Crystal record: Zr5TaRu8Ga2 (P2/m)

Zr5TaRu8Ga2 was derived from Zr3Ru4Ga (R-3m; itself a constructed crystal) by replacing 16.7% of the Zr by Ta in an ordered pattern.

The DFT code relaxed the cell in r2SCAN, with the DFT code's soft PAW datasets, plane waves to 500 eV, Gaussian smearing of 0.1 eV. That geometry also served for the hybrid HSE06. A copy was also relaxed with PBEsol.

Computing times, on virtual CPUs of a shared AMD EPYC server
Method | k-points | One run
r2SCAN | 10×6×6 | 2.7 min on 2 CPUs
PBEsol | 10×6×6 | 2 min on 2 CPUs
HSE06 | 10×6×6 | 2.1 min on 16 CPUs
One run is the wall time to compute the 16-atom cell from scratch, at fixed geometry with those k-points, plus any analysis of its bands, orbitals and charges, which differs between methods.

HSE06 tends to make a metal's bands too wide and its moments too large, so a GGA is often nearer to measurement. The density of states is a broadened average over interpolated bands, and can be 20% or more from the value at the Fermi level itself. The k-mesh alone changes the proportions of a cell here by 4.3%, so axial ratios and single lattice constants are uncertain by about that much.

Formation energy (eV/atom): r2SCAN gives −0.691, PBEsol gives −0.608
Volume per atom (Å³): r2SCAN gives 16.15, PBEsol gives 15.83
Density of states within 0.4 eV of E_F (states/eV per atom): r2SCAN gives 0.27, HSE06 gives 0.22, PBEsol gives 0.29

It has no band gap in r2SCAN. It has none in HSE06 either.

At 0 K, the machine-learned potential PET-MAD-S 1.6 finds no imaginary vibration in a supercell of 32 atoms. Its r2SCAN energy of mixing from Zr3Ru4Ga and Ta3Ru4Ga in the R-3m structure is −35 meV/atom.

data_Zr5TaRu8Ga2
_symmetry_space_group_name_H-M 'P2/m'
_symmetry_Int_Tables_number 10
_cell_length_a 7.798
_cell_length_b 4.499
_cell_length_c 7.809
_cell_angle_alpha 90
_cell_angle_beta 109.42
_cell_angle_gamma 90
loop_
_atom_site_label
_atom_site_fract_x
_atom_site_fract_y
_atom_site_fract_z
Ga1 0 0.5 0.5
Ga2 0.5 0 0.5
Ta1 0 0 0
Zr1 0.5 0.5 0
Zr2 0.244 0 0.7338
Zr3 0.2544 0.5 0.2649
Ru1 0.1203 0 0.3642
Ru2 0.6243 0.5 0.3703
Ru3 0.8788 0.5 0.1209
Ru4 0.3682 0 0.1214